Relaxed structures from a DFT study of C on Si's site at the antiphase boundary on (110) in SiC (F-43m)

They can include metastable forms and reference structures, such as a clean host or a free molecule. Learned potentials proposed many of the starting structures, and made any amorphous part.

A guest at one site (C177Si175), relaxed in r2SCAN:
352
Lattice="6.1609 -8.7129 0 6.1609 8.7129 0 0 0 34.0665" pbc="T T T"
Si 4.62 -6.331 0.684
Si 7.701 -6.331 0.711
C 6.16 -5.242 0.695
Si 1.54 -1.972 0.686
Si 4.62 -1.973 0.687
Si 7.701 -1.975 0.681
Si 10.783 -1.973 0.687
C 3.08 -0.882 0.697
C 6.161 -0.885 0.688
C 9.241 -0.885 0.688
Si 4.621 2.381 0.684
Si 7.701 2.382 0.681
C 3.081 3.471 0.695
C 6.161 3.473 0.69
C 9.241 3.473 0.69
C 6.162 7.831 0.697
Si 6.16 -8.508 2.249
Si 3.079 -4.149 2.234
Si 6.16 -4.15 2.237
Si 9.242 -4.15 2.237
C 4.617 -3.058 2.224
C 7.701 -3.064 2.214
Si 3.081 0.204 2.249
Si 6.161 0.204 2.232
Si 9.242 0.204 2.232
C 4.621 1.292 2.216
C 7.701 1.292 2.214
C 10.781 1.292 2.216
Si 6.162 4.564 2.234
C 4.624 5.655 2.224
C 7.701 5.654 2.221
C 1.54 1.291 2.269
Si 4.621 -6.332 3.747
Si 7.701 -1.978 3.746
Si 4.621 2.381 3.747
Si 7.701 2.382 3.745
Si 7.701 -6.322 3.817
C 6.161 -5.247 3.782
Si 1.54 -1.972 3.759
Si 4.624 -1.979 3.768
Si 10.778 -1.979 3.768
C 3.071 -0.874 3.812
C 6.162 -0.89 3.785
C 9.24 -0.891 3.785
C 3.08 3.466 3.783
C 6.16 3.468 3.782
C 9.242 3.468 3.782
C 6.17 7.839 3.812
Si 3.087 -4.154 5.335
Si 6.201 -4.193 5.348
Si 9.201 -4.193 5.348
C 4.642 -3.096 5.278
C 7.701 -3.07 5.256
Si 6.162 0.208 5.332
Si 9.24 0.208 5.332
C 4.625 1.286 5.254
C 7.701 1.29 5.256
C 10.777 1.286 5.254
Si 6.154 4.559 5.335
C 4.599 5.617 5.278
C 7.701 5.638 5.262
Si 6.172 -8.473 5.368
Si 3.07 0.24 5.368
C 1.54 1.408 5.463
Si 4.664 -6.36 6.778
C 7.701 -6.358 6.831
Si 1.54 -1.981 6.776
Si 4.627 -1.987 6.781
Si 7.701 -1.989 6.778
Si 10.776 -1.987 6.781
Si 4.576 2.353 6.778
Si 7.701 2.37 6.778
C 6.333 -5.39 6.913
C 3.085 -0.889 6.905
C 6.164 -0.892 6.908
C 9.239 -0.892 6.908
C 2.908 3.323 6.913
C 6.133 3.462 6.911
C 9.269 3.463 6.911
C 6.156 7.824 6.905
C 6.19 -4.611 8.358
C 6.163 -0.202 8.39
C 9.239 -0.202 8.39
C 3.052 -0.143 8.351
Si 1.54 1.03 8.37
C 3.052 4.102 8.358
C 6.158 4.153 8.389
C 9.244 4.153 8.389
C 6.189 8.57 8.351
Si 4.638 -3.489 8.498
Si 7.701 -3.486 8.508
Si 4.627 0.895 8.518
Si 7.701 0.893 8.522
Si 10.775 0.895 8.518
Si 4.604 5.224 8.498
Si 7.701 5.249 8.515
Si 3.068 -1.275 9.94
Si 6.174 7.438 9.94
Si 6.162 -5.657 9.96
C 4.619 -2.378 10.015
C 7.701 -2.39 10.032
Si 6.163 -1.303 9.962
Si 9.239 -1.303 9.962
C 1.54 1.983 9.983
C 4.622 1.977 10.041
C 7.701 1.976 10.044
C 10.78 1.977 10.041
Si 3.08 3.056 9.96
Si 6.161 3.058 9.968
Si 9.241 3.058 9.968
C 4.622 6.334 10.015
C 7.701 6.341 10.031
C 6.157 -4.555 11.509
Si 4.616 -3.464 11.542
Si 7.701 -3.472 11.549
C 3.081 -0.2 11.506
C 6.162 -0.206 11.515
C 9.241 -0.206 11.515
Si 1.54 0.886 11.513
C 3.084 4.158 11.509
C 6.163 4.159 11.515
C 9.239 4.159 11.515
Si 4.625 5.248 11.542
Si 7.701 5.249 11.548
C 6.16 8.513 11.506
Si 4.623 0.884 11.551
Si 7.701 0.883 11.554
Si 10.78 0.884 11.551
Si 6.159 -5.65 13.061
C 4.619 -2.381 13.08
C 7.701 -2.384 13.084
Si 3.08 -1.291 13.062
Si 6.161 -1.295 13.068
Si 9.241 -1.295 13.068
C 1.54 1.975 13.058
C 4.622 1.974 13.084
C 7.701 1.974 13.086
C 10.78 1.974 13.084
Si 3.083 3.063 13.061
Si 6.162 3.064 13.068
Si 9.24 3.064 13.068
C 4.622 6.332 13.08
C 7.701 6.334 13.083
Si 6.162 7.421 13.062
C 6.161 -4.561 14.609
Si 4.62 -3.47 14.616
Si 7.701 -3.471 14.619
C 3.08 -0.202 14.608
C 6.161 -0.204 14.613
C 9.241 -0.204 14.613
Si 1.54 0.888 14.605
Si 4.621 0.887 14.619
Si 7.701 0.886 14.621
Si 10.781 0.887 14.619
C 3.081 4.152 14.609
C 6.161 4.154 14.613
C 9.241 4.154 14.613
Si 4.621 5.243 14.616
Si 7.701 5.245 14.618
C 6.161 8.511 14.608
C 1.54 1.974 16.149
Si 6.16 -5.65 16.155
C 4.62 -2.382 16.156
C 7.701 -2.383 16.158
Si 3.08 -1.292 16.155
Si 6.161 -1.294 16.158
Si 9.241 -1.294 16.158
C 4.621 1.974 16.158
C 7.701 1.974 16.159
C 10.781 1.974 16.158
Si 3.081 3.063 16.155
Si 6.161 3.063 16.158
Si 9.241 3.063 16.158
C 4.621 6.331 16.156
C 7.701 6.332 16.157
Si 6.161 7.421 16.155
C 6.161 -4.561 17.702
Si 4.62 -3.47 17.696
Si 7.701 -3.471 17.696
C 3.081 -0.204 17.702
C 6.161 -0.204 17.704
C 9.241 -0.204 17.704
Si 1.54 0.886 17.692
Si 4.621 0.886 17.697
Si 7.701 0.886 17.698
Si 10.781 0.886 17.697
C 3.081 4.152 17.702
C 6.161 4.153 17.704
C 9.241 4.153 17.704
Si 4.621 5.243 17.696
Si 7.701 5.243 17.696
C 6.161 8.509 17.702
Si 6.161 -5.652 19.248
C 4.621 -2.383 19.232
C 7.701 -2.384 19.233
Si 3.08 -1.295 19.248
Si 6.161 -1.295 19.25
Si 9.241 -1.295 19.25
C 1.54 1.973 19.23
C 4.621 1.973 19.233
C 7.701 1.973 19.234
C 10.781 1.973 19.233
Si 3.081 3.061 19.248
Si 6.161 3.061 19.25
Si 9.241 3.061 19.25
C 4.621 6.329 19.232
C 7.701 6.33 19.233
Si 6.161 7.418 19.248
C 6.161 -4.56 20.803
Si 4.621 -3.472 20.768
Si 7.701 -3.472 20.768
C 3.081 -0.203 20.803
C 6.161 -0.203 20.804
C 9.241 -0.203 20.804
Si 1.54 0.884 20.767
Si 4.621 0.884 20.768
Si 7.701 0.884 20.768
Si 10.781 0.884 20.768
C 3.08 4.153 20.803
C 6.161 4.153 20.804
C 9.241 4.153 20.804
Si 4.621 5.241 20.768
Si 7.701 5.241 20.768
C 6.161 8.51 20.803
C 4.621 -2.382 22.284
C 7.701 -2.382 22.284
C 1.54 1.975 22.283
C 4.621 1.975 22.284
C 7.701 1.975 22.284
C 10.782 1.975 22.284
C 4.621 6.331 22.284
C 7.701 6.331 22.284
Si 6.161 -5.656 22.358
Si 3.08 -1.299 22.358
Si 6.161 -1.3 22.358
Si 9.241 -1.3 22.358
Si 3.081 3.057 22.358
Si 6.161 3.057 22.358
Si 9.241 3.057 22.358
Si 6.161 7.414 22.358
Si 4.621 -3.462 23.81
Si 7.701 -3.463 23.811
Si 1.54 0.894 23.811
Si 4.621 0.894 23.811
Si 7.701 0.894 23.81
Si 10.781 0.894 23.811
Si 4.621 5.251 23.81
Si 7.701 5.251 23.81
C 6.161 -4.557 23.941
C 3.08 -0.2 23.941
C 6.161 -0.2 23.941
C 9.241 -0.2 23.941
C 3.08 4.156 23.941
C 6.161 4.157 23.941
C 9.241 4.157 23.941
C 6.161 8.513 23.941
C 6.161 -5.244 25.429
C 3.08 -0.887 25.43
C 6.161 -0.887 25.429
C 9.241 -0.887 25.429
C 3.08 3.469 25.429
C 6.161 3.469 25.429
C 9.241 3.469 25.429
C 6.161 7.826 25.43
Si 4.621 -6.338 25.56
Si 7.701 -6.338 25.561
Si 1.54 -1.981 25.56
Si 4.621 -1.981 25.56
Si 7.701 -1.981 25.559
Si 10.782 -1.981 25.56
Si 4.621 2.375 25.56
Si 7.701 2.375 25.559
Si 6.161 -8.501 27.013
Si 3.08 -4.144 27.012
Si 6.161 -4.144 27.012
Si 9.241 -4.144 27.012
Si 3.081 0.212 27.013
Si 6.161 0.212 27.012
Si 9.241 0.212 27.012
Si 6.161 4.569 27.012
C 4.621 -3.062 27.087
C 7.701 -3.062 27.086
C 1.54 1.295 27.089
C 4.621 1.295 27.086
C 7.701 1.295 27.086
C 10.781 1.295 27.086
C 4.621 5.651 27.087
C 7.701 5.651 27.087
Si 4.621 -6.328 28.602
Si 7.701 -6.328 28.605
C 6.161 -5.241 28.567
Si 1.54 -1.971 28.602
Si 4.621 -1.971 28.603
Si 7.701 -1.972 28.601
Si 10.782 -1.971 28.603
C 3.08 -0.884 28.568
C 6.161 -0.884 28.566
C 9.241 -0.884 28.566
Si 4.621 2.385 28.602
Si 7.701 2.385 28.601
C 3.081 3.472 28.567
C 6.161 3.473 28.566
C 9.241 3.473 28.566
C 6.161 7.829 28.568
Si 6.161 -8.505 30.123
Si 3.08 -4.148 30.12
Si 6.161 -4.149 30.122
Si 9.241 -4.149 30.122
C 4.621 -3.06 30.138
C 7.701 -3.061 30.136
Si 3.081 0.208 30.123
Si 6.161 0.208 30.12
Si 9.241 0.208 30.12
C 1.54 1.296 30.143
C 4.621 1.296 30.137
C 7.701 1.296 30.136
C 10.781 1.296 30.137
Si 6.161 4.565 30.12
C 4.621 5.653 30.138
C 7.701 5.653 30.137
Si 4.62 -6.33 31.673
Si 7.701 -6.33 31.682
C 6.161 -5.24 31.668
Si 1.54 -1.972 31.674
Si 4.621 -1.973 31.675
Si 7.701 -1.974 31.672
Si 10.782 -1.973 31.675
C 3.08 -0.882 31.67
C 6.161 -0.884 31.665
C 9.241 -0.884 31.665
Si 4.621 2.383 31.673
Si 7.701 2.383 31.672
C 3.081 3.473 31.668
C 6.161 3.474 31.665
C 9.241 3.474 31.666
C 6.161 7.831 31.67
Si 6.161 -8.506 33.218
Si 3.08 -4.15 33.212
Si 6.161 -4.152 33.214
Si 9.241 -4.152 33.214
C 4.621 -3.061 33.214
C 7.701 -3.063 33.21
Si 3.081 0.207 33.218
Si 6.161 0.206 33.21
Si 9.241 0.206 33.21
C 1.54 1.296 33.229
C 4.621 1.295 33.211
C 7.701 1.295 33.209
C 10.781 1.295 33.211
Si 6.161 4.563 33.211
C 4.621 5.651 33.214
C 7.701 5.653 33.213

A guest at one site (C177Si175), relaxed in r2SCAN:
352
Lattice="6.1609 -8.7129 0 6.1609 8.7129 0 0 0 34.0665" pbc="T T T"
Si 4.619 -6.327 0.687
Si 7.702 -6.327 0.687
C 6.161 -5.24 0.689
Si 1.539 -1.975 0.697
Si 4.619 -1.976 0.682
Si 7.702 -1.976 0.682
Si 10.782 -1.975 0.697
C 3.08 -0.886 0.69
C 6.161 -0.887 0.687
C 9.241 -0.886 0.69
Si 4.621 2.384 0.684
Si 7.7 2.384 0.684
C 3.084 3.477 0.696
C 6.161 3.476 0.694
C 9.237 3.477 0.696
C 6.161 7.826 0.727
Si 6.16 -4.152 2.232
C 4.62 -3.063 2.216
C 7.701 -3.063 2.216
Si 3.079 0.205 2.232
Si 6.16 0.205 2.229
Si 9.242 0.205 2.232
C 1.539 1.293 2.214
C 4.619 1.291 2.213
C 7.702 1.291 2.213
C 10.781 1.293 2.214
Si 6.16 4.564 2.244
C 4.63 5.664 2.243
C 7.691 5.664 2.243
Si 6.16 -8.496 2.28
Si 3.083 -4.153 2.25
Si 9.238 -4.153 2.25
Si 4.62 -1.973 3.746
Si 7.701 -1.973 3.746
Si 4.613 2.373 3.749
Si 7.708 2.373 3.749
Si 4.656 -6.37 3.764
Si 7.664 -6.37 3.764
C 6.16 -5.244 3.781
Si 1.527 -1.943 3.785
Si 10.794 -1.943 3.785
C 3.081 -0.889 3.782
C 6.16 -0.887 3.78
C 9.24 -0.889 3.782
C 3.059 3.438 3.799
C 9.262 3.438 3.799
C 6.16 3.457 3.786
C 6.16 7.937 3.943
C 6.16 -8.49 5.319
Si 3.087 -4.157 5.327
Si 9.234 -4.157 5.327
Si 6.16 -4.148 5.33
C 4.621 -3.067 5.255
C 7.7 -3.068 5.255
Si 3.03 0.192 5.333
Si 6.16 0.205 5.33
Si 9.291 0.192 5.333
C 1.369 1.174 5.26
C 10.952 1.174 5.26
C 4.593 1.28 5.257
C 7.728 1.28 5.257
Si 6.16 4.561 5.33
C 4.613 5.635 5.257
C 7.708 5.635 5.257
Si 1.508 -1.945 6.739
Si 10.812 -1.945 6.739
C 6.16 7.931 6.699
Si 4.655 -6.368 6.757
Si 7.666 -6.368 6.757
Si 4.62 -1.983 6.775
Si 7.701 -1.983 6.775
Si 4.614 2.368 6.772
Si 7.707 2.368 6.772
C 6.16 -5.242 6.91
C 3.077 -0.898 6.91
C 6.16 -0.889 6.906
C 9.244 -0.898 6.91
C 3.068 3.447 6.884
C 9.253 3.447 6.884
C 6.16 3.459 6.902
C 6.16 8.536 8.293
C 6.161 -4.556 8.39
C 3.08 -0.201 8.387
C 6.16 -0.201 8.39
C 9.241 -0.201 8.387
C 6.161 4.149 8.387
C 3.084 4.161 8.363
C 9.237 4.161 8.363
Si 4.621 -3.463 8.514
Si 7.7 -3.463 8.514
Si 1.544 0.897 8.504
Si 4.62 0.892 8.518
Si 7.7 0.892 8.518
Si 10.777 0.897 8.504
Si 4.638 5.263 8.495
Si 7.683 5.263 8.495
Si 6.16 7.418 9.914
Si 6.161 -5.655 9.964
C 4.619 -2.382 10.04
C 7.702 -2.382 10.04
Si 3.08 -1.299 9.964
Si 6.16 -1.301 9.967
Si 9.241 -1.299 9.964
C 1.542 1.978 10.032
C 4.62 1.976 10.041
C 7.701 1.976 10.041
C 10.779 1.978 10.032
Si 3.084 3.062 9.957
Si 6.161 3.056 9.966
Si 9.237 3.062 9.957
C 4.622 6.334 10.025
C 7.699 6.334 10.025
C 6.161 -4.559 11.518
C 3.08 -0.203 11.516
C 6.161 -0.203 11.518
C 9.241 -0.203 11.516
Si 1.541 0.886 11.545
Si 10.78 0.886 11.545
C 3.082 4.156 11.512
C 6.161 4.156 11.515
C 9.239 4.156 11.512
Si 4.622 5.244 11.545
Si 7.699 5.244 11.545
C 6.161 8.512 11.487
Si 4.62 -3.472 11.553
Si 7.701 -3.472 11.553
Si 4.62 0.884 11.554
Si 7.701 0.884 11.554
Si 6.161 -5.652 13.069
C 4.62 -2.384 13.087
C 7.701 -2.384 13.087
Si 3.08 -1.295 13.069
Si 6.161 -1.296 13.072
Si 9.241 -1.295 13.069
C 1.54 1.972 13.082
C 4.621 1.973 13.087
C 7.701 1.973 13.087
C 10.781 1.972 13.082
Si 3.081 3.061 13.067
Si 6.161 3.062 13.069
Si 9.24 3.061 13.067
C 4.621 6.331 13.081
C 7.7 6.331 13.081
Si 6.161 7.419 13.054
C 6.161 -4.562 14.615
Si 4.621 -3.471 14.622
Si 7.701 -3.471 14.622
C 3.08 -0.204 14.615
C 6.161 -0.205 14.616
C 9.241 -0.204 14.615
Si 1.54 0.885 14.619
Si 4.621 0.886 14.622
Si 7.701 0.886 14.622
Si 10.781 0.885 14.618
C 3.081 4.152 14.613
C 6.161 4.153 14.614
C 9.241 4.152 14.613
Si 4.621 5.243 14.618
Si 7.701 5.243 14.618
C 6.161 8.508 14.605
Si 6.161 -5.651 16.16
C 4.621 -2.384 16.161
C 7.701 -2.384 16.161
Si 3.081 -1.294 16.16
Si 6.161 -1.295 16.161
Si 9.241 -1.294 16.16
C 1.54 1.972 16.159
C 4.621 1.973 16.161
C 7.701 1.973 16.161
C 10.782 1.972 16.159
Si 3.081 3.062 16.159
Si 6.161 3.063 16.16
Si 9.241 3.062 16.159
C 4.621 6.33 16.158
C 7.701 6.33 16.158
Si 6.161 7.419 16.155
C 6.161 -4.562 17.706
Si 4.621 -3.472 17.7
Si 7.701 -3.472 17.7
C 3.081 -0.205 17.706
C 6.161 -0.205 17.707
C 9.241 -0.205 17.706
Si 1.54 0.885 17.698
Si 4.621 0.885 17.7
Si 7.701 0.885 17.7
Si 10.782 0.885 17.698
C 3.081 4.152 17.706
C 6.161 4.152 17.706
C 9.241 4.152 17.706
Si 4.621 5.242 17.698
Si 7.701 5.242 17.698
C 6.161 8.508 17.703
C 4.621 -2.384 19.236
C 7.701 -2.384 19.236
C 1.54 1.972 19.235
C 4.621 1.972 19.236
C 7.701 1.972 19.236
C 10.782 1.972 19.235
C 4.621 6.329 19.235
C 7.701 6.329 19.235
Si 6.161 -5.653 19.252
Si 3.081 -1.296 19.252
Si 6.161 -1.296 19.252
Si 9.241 -1.296 19.252
Si 3.081 3.061 19.252
Si 6.161 3.061 19.252
Si 9.241 3.061 19.252
Si 6.161 7.417 19.25
C 6.161 -4.56 20.806
Si 4.621 -3.473 20.771
Si 7.701 -3.473 20.771
C 3.081 -0.204 20.806
C 6.161 -0.204 20.807
C 9.241 -0.204 20.806
Si 1.54 0.884 20.77
Si 4.621 0.884 20.771
Si 7.701 0.884 20.771
Si 10.782 0.884 20.77
C 3.081 4.153 20.806
C 6.161 4.153 20.806
C 9.242 4.153 20.806
Si 4.621 5.24 20.77
Si 7.701 5.24 20.77
C 6.161 8.509 20.805
C 4.621 -2.382 22.286
C 7.701 -2.382 22.286
C 1.54 1.974 22.286
C 4.621 1.974 22.286
C 7.701 1.974 22.286
C 10.782 1.974 22.286
C 4.621 6.331 22.286
C 7.701 6.331 22.286
Si 6.161 -5.656 22.361
Si 3.081 -1.3 22.361
Si 6.161 -1.3 22.361
Si 9.241 -1.3 22.361
Si 3.081 3.057 22.36
Si 6.161 3.057 22.361
Si 9.242 3.057 22.36
Si 6.161 7.413 22.36
Si 4.621 -3.463 23.813
Si 7.701 -3.463 23.813
Si 1.54 0.894 23.813
Si 4.621 0.894 23.813
Si 7.701 0.894 23.813
Si 10.782 0.894 23.813
Si 4.621 5.25 23.813
Si 7.701 5.25 23.813
C 6.161 -4.557 23.943
C 3.081 -0.2 23.943
C 6.161 -0.2 23.943
C 9.241 -0.2 23.943
C 3.081 4.156 23.943
C 6.161 4.156 23.943
C 9.241 4.156 23.943
C 6.161 8.513 23.944
C 6.161 -5.244 25.431
C 3.081 -0.887 25.431
C 6.161 -0.887 25.431
C 9.241 -0.887 25.431
C 3.081 3.469 25.432
C 6.161 3.47 25.432
C 9.241 3.469 25.432
C 6.161 7.825 25.433
Si 4.621 -6.338 25.562
Si 7.701 -6.338 25.562
Si 1.54 -1.981 25.562
Si 4.621 -1.981 25.561
Si 7.701 -1.981 25.561
Si 10.782 -1.981 25.562
Si 4.621 2.375 25.562
Si 7.701 2.375 25.562
Si 6.161 -8.501 27.016
Si 3.08 -4.144 27.014
Si 6.161 -4.144 27.014
Si 9.241 -4.144 27.014
Si 3.081 0.212 27.014
Si 6.161 0.213 27.013
Si 9.241 0.212 27.014
Si 6.161 4.569 27.015
C 4.621 -3.062 27.088
C 7.701 -3.062 27.088
C 1.54 1.295 27.089
C 4.621 1.295 27.088
C 7.701 1.295 27.088
C 10.781 1.295 27.089
C 4.621 5.652 27.09
C 7.701 5.652 27.09
Si 4.621 -6.328 28.605
Si 7.701 -6.328 28.605
C 6.161 -5.241 28.568
Si 1.54 -1.971 28.606
Si 4.621 -1.971 28.603
Si 7.701 -1.971 28.603
Si 10.781 -1.971 28.606
C 3.081 -0.884 28.568
C 6.161 -0.884 28.567
C 9.241 -0.884 28.568
Si 4.621 2.386 28.604
Si 7.701 2.386 28.604
C 3.08 3.473 28.569
C 6.161 3.473 28.569
C 9.241 3.473 28.569
C 6.161 7.829 28.573
Si 6.161 -8.504 30.129
Si 3.08 -4.148 30.123
Si 6.161 -4.149 30.121
Si 9.241 -4.148 30.123
C 4.621 -3.06 30.138
C 7.701 -3.06 30.138
Si 3.08 0.208 30.122
Si 6.161 0.209 30.121
Si 9.241 0.208 30.122
C 1.54 1.296 30.14
C 4.621 1.297 30.138
C 7.701 1.297 30.138
C 10.781 1.296 30.14
Si 6.161 4.565 30.124
C 4.621 5.654 30.142
C 7.701 5.654 30.142
Si 4.621 -6.33 31.676
Si 7.701 -6.33 31.676
C 6.161 -5.24 31.667
Si 1.54 -1.972 31.68
Si 4.62 -1.973 31.673
Si 7.701 -1.973 31.673
Si 10.781 -1.972 31.68
C 3.08 -0.883 31.668
C 6.161 -0.883 31.665
C 9.241 -0.883 31.668
Si 4.621 2.384 31.674
Si 7.701 2.384 31.674
C 3.08 3.474 31.67
C 6.161 3.475 31.669
C 9.241 3.474 31.669
C 6.161 7.831 31.68
Si 6.161 -8.506 33.233
Si 6.161 -4.15 33.211
Si 3.079 -4.148 33.215
Si 9.242 -4.148 33.215
C 4.62 -3.062 33.21
C 7.701 -3.062 33.21
Si 3.08 0.206 33.213
Si 6.161 0.206 33.211
Si 9.241 0.206 33.213
C 1.541 1.296 33.216
C 4.621 1.296 33.212
C 7.701 1.296 33.212
C 10.78 1.296 33.217
Si 6.161 4.564 33.216
C 4.621 5.654 33.219
C 7.7 5.654 33.219
